Relaxed crystal structures

BaSn3S4 (R-3m), relaxed in r2SCAN+rVV10:
{"group": "R-3m", "cell": {"a": 4.21, "c": 41.218}, "sites": [["Ba", "3a", 0, 0, 0], ["Sn", "3b", 0, 0, 0.5], ["Sn", "6c", 0, 0, 0.2456], ["S", "6c", 0, 0, 0.1272], ["S", "6c", 0, 0, 0.3804]]}

Na3AsS4 (I-43m), relaxed in r2SCAN+rVV10:
{"group": "I-43m", "cell": {"a": 6.989}, "sites": [["Na", "6b", 0, 0.5, 0.5], ["As", "2a", 0, 0, 0], ["S", "8c", 0.1802, 0.1802, 0.1802]]}

Na3LiS4 (P-6m2), relaxed in r2SCAN+rVV10:
{"group": "P-6m2", "cell": {"a": 4.298, "c": 10.219}, "sites": [["Li", "1c", "1/3", "2/3", 0], ["Na", "1f", "2/3", "1/3", 0.5], ["Na", "2g", 0, 0, 0.2486], ["S", "2i", "2/3", "1/3", 0.1046], ["S", "2h", "1/3", "2/3", 0.3941]]}

Sr3SnS4 (Cmmm), relaxed in r2SCAN+rVV10:
{"group": "Cmmm", "cell": {"a": 8.454, "b": 11.949, "c": 4.225}, "sites": [["Sr", "2a", 0, 0, 0], ["Sr", "4f", 0.25, 0.25, 0.5], ["Sn", "2b", 0.5, 0, 0], ["S", "4h", 0.252, 0, 0.5], ["S", "4i", 0, 0.2511, 0]]}
